Relaxed structures from a DFT study of the C11b WSi2(110) / 4 atomic planes of hcp Ru(0001) / C11b WSi2(110) junction

They can include metastable forms and reference structures, such as a clean host or a free molecule. Learned potentials proposed many of the starting structures, and made any amorphous part.

The stack (12 Ru, 20 Si and 10 W atoms), relaxed in r2SCAN under constraints:
42
Lattice="4.571 0 0 2.2673 3.9691 0 0 0 43" pbc="T T F"
Si 1.125 0.657 6.5
W 3.417 1.987 6.5
Si 5.71 3.318 6.5
W 4.569 0.003 8.762
Si 2.291 1.334 8.762
Si 4.544 2.641 8.762
Si 1.126 0.657 11.019
W 3.417 1.988 11.017
Si 5.708 3.319 11.02
W 4.567 0.003 13.278
Si 2.281 1.334 13.287
Si 4.551 2.644 13.285
W 3.415 1.99 15.484
Si 1.161 0.585 15.558
Si 5.663 3.4 15.556
Ru 5.706 1.997 17.44
Ru 3.422 0.678 17.838
Ru 3.416 3.302 17.838
Ru 1.916 0.671 19.921
Ru 4.201 1.99 19.937
Ru 1.907 3.309 19.911
Ru 1.155 1.992 22.042
Ru 3.449 0.672 22.068
Ru 3.441 3.31 22.058
Ru 1.94 0.68 24.142
Ru 1.934 3.304 24.142
Ru 4.221 1.985 24.539
Si 4.265 0.582 26.424
Si 4.196 3.397 26.421
W 1.942 1.991 26.496
W 3.093 0.01 28.702
Si 0.806 1.338 28.695
Si 3.076 2.648 28.692
Si 4.22 0.662 30.96
W 1.94 1.993 30.963
Si 4.231 3.325 30.961
W 3.092 0.009 33.218
Si 0.814 1.34 33.218
Si 3.067 2.648 33.218
Si 4.219 0.663 35.48
W 1.94 1.994 35.48
Si 4.233 3.325 35.48

The stack (12 Ru, 20 Si and 10 W atoms), relaxed in r2SCAN under constraints:
42
Lattice="4.571 0 0 2.2673 3.9691 0 0 0 43" pbc="T T F"
Si 1.125 0.657 6.5
W 3.417 1.987 6.5
Si 5.71 3.318 6.5
W 4.569 0.003 8.762
Si 2.291 1.334 8.762
Si 4.544 2.641 8.762
Si 1.127 0.656 11.027
W 3.418 1.987 11.013
Si 5.71 3.315 11.026
Si 2.285 1.32 13.284
Si 4.56 2.64 13.282
W 2.272 3.962 13.272
W 3.413 1.997 15.442
Si 1.143 0.64 15.638
Si 5.708 3.291 15.642
Ru 2.698 0.624 17.747
Ru 2.676 3.227 17.746
Ru 4.93 1.916 17.753
Ru 1.161 0.601 19.879
Ru 3.44 1.915 19.881
Ru 5.712 3.241 19.903
Ru 2.679 0.585 22.009
Ru 4.961 1.92 22.018
Ru 2.668 3.237 22.015
Ru 1.19 0.574 24.106
Ru 3.463 1.926 24.103
Ru 5.746 3.228 24.515
Si 3.449 0.675 26.383
Si 1.218 1.822 26.389
W 3.467 3.233 26.457
W 4.618 1.248 28.665
Si 2.329 2.578 28.658
Si 4.601 3.886 28.656
Si 3.489 0.593 30.925
Si 1.174 1.9 30.924
W 3.465 3.231 30.926
W 4.617 1.246 33.182
Si 2.339 2.577 33.182
Si 4.592 3.885 33.182
Si 3.491 0.593 35.444
Si 1.173 1.9 35.444
W 3.466 3.231 35.444

The stack (12 Ru, 20 Si and 10 W atoms), relaxed in r2SCAN under constraints:
42
Lattice="4.571 0 0 2.2673 3.9691 0 0 0 43" pbc="T T F"
Si 1.126 0.654 6.5
W 3.419 1.985 6.5
Si 5.712 3.315 6.5
W 0 0 8.762
Si 2.293 1.331 8.762
Si 4.546 2.638 8.762
Si 1.127 0.656 11.02
W 3.42 1.985 11.018
Si 5.712 3.314 11.02
W 4.57 0.002 13.279
Si 2.287 1.325 13.289
Si 4.551 2.648 13.287
W 3.415 1.986 15.488
Si 1.076 0.733 15.559
Si 5.758 3.242 15.557
Ru 2.289 0.009 17.43
Ru 4.552 1.347 17.841
Ru 2.285 2.65 17.841
Ru 3.826 0.04 19.931
Ru 1.542 1.358 19.934
Ru 3.818 2.688 19.927
Ru 2.302 0.039 22.04
Ru 4.585 1.363 22.067
Ru 2.291 2.679 22.064
Ru 3.841 0.022 24.196
Ru 1.558 1.391 24.201
Ru 3.791 2.685 24.191
Si 2.313 0.088 26.304
Si 4.584 1.412 26.307
W 2.285 2.765 26.504
W 3.449 0.762 28.674
Si 5.727 2.089 28.661
Si 3.432 3.408 28.663
Si 2.313 0.115 30.919
Si 4.569 1.425 30.918
W 2.289 2.755 30.932
W 3.44 0.772 33.183
Si 5.732 2.102 33.183
Si 3.414 3.41 33.183
Si 2.313 0.118 35.445
Si 4.566 1.426 35.445
W 2.288 2.756 35.445

The stack (12 Ru, 20 Si and 10 W atoms), relaxed in r2SCAN under constraints:
42
Lattice="4.571 0 0 2.2673 3.9691 0 0 0 43" pbc="T T F"
Si 1.126 0.654 6.5
W 3.419 1.985 6.5
Si 5.712 3.315 6.5
W 0 0 8.762
Si 2.293 1.331 8.762
Si 4.546 2.638 8.762
Si 1.129 0.653 11.026
W 3.42 1.983 11.012
Si 5.711 3.312 11.026
Si 2.286 1.316 13.281
Si 4.563 2.637 13.282
W 2.274 3.958 13.268
W 3.414 1.991 15.44
Si 1.149 0.639 15.64
Si 5.713 3.289 15.641
Ru 2.715 0.622 17.738
Ru 4.944 1.916 17.74
Ru 2.696 3.224 17.735
Ru 1.174 0.602 19.887
Ru 3.454 1.92 19.89
Ru 5.728 3.247 19.891
Ru 2.696 0.602 22.007
Ru 4.976 1.92 22.01
Ru 2.69 3.244 22.006
Ru 1.207 0.606 24.157
Ru 3.436 1.9 24.158
Ru 5.722 3.267 24.162
Si 5.002 1.884 26.257
Si 2.705 3.203 26.256
W 2.737 0.532 26.457
Si 3.865 1.208 28.616
W 1.573 2.534 28.629
Si 3.855 3.856 28.615
W 2.731 0.541 30.886
Si 5.021 1.872 30.871
Si 2.706 3.181 30.871
Si 3.857 1.194 33.135
W 1.579 2.525 33.135
Si 3.872 3.856 33.135
W 2.731 0.54 35.397
Si 5.024 1.871 35.397
Si 2.705 3.179 35.397

One of the parted halves (12 Ru, 10 Si and 5 W atoms), relaxed in r2SCAN with the first 6 atoms held:
27
Lattice="4.571 0 0 2.2673 3.9691 0 0 0 43" pbc="T T F"
Si 1.125 0.657 6.5
W 3.417 1.987 6.5
Si 5.71 3.318 6.5
W 4.569 0.003 8.762
Si 2.291 1.334 8.762
Si 4.544 2.641 8.762
Si 1.127 0.655 11.02
W 3.418 1.985 11.018
Si 5.709 3.317 11.021
Si 2.282 1.329 13.289
Si 4.553 2.638 13.288
W 6.836 3.967 13.281
W 3.416 1.982 15.484
Si 1.167 0.571 15.565
Si 5.667 3.394 15.562
Ru 5.702 1.986 17.437
Ru 3.424 0.673 17.836
Ru 3.419 3.286 17.837
Ru 1.936 0.66 19.935
Ru 4.215 1.98 19.925
Ru 1.924 3.302 19.926
Ru 3.459 0.654 22.085
Ru 1.169 1.977 22.059
Ru 3.447 3.299 22.085
Ru 1.935 0.657 24.155
Ru 4.217 1.979 24.157
Ru 1.924 3.304 24.155

One of the parted halves (10 Si and 5 W atoms), relaxed in r2SCAN with the first 6 atoms held:
15
Lattice="4.571 0 0 2.2673 3.9691 0 0 0 43" pbc="T T F"
W 3.092 0.009 33.218
Si 0.814 1.34 33.218
Si 3.067 2.648 33.218
Si 4.219 0.663 35.48
W 1.94 1.994 35.48
Si 4.233 3.325 35.48
Si 4.184 0.644 26.407
Si 4.265 3.341 26.404
W 1.939 1.993 26.558
W 3.091 0.008 28.731
Si 0.81 1.337 28.676
Si 3.068 2.649 28.676
Si 4.226 0.667 30.956
W 1.94 1.993 30.971
Si 4.224 3.319 30.955
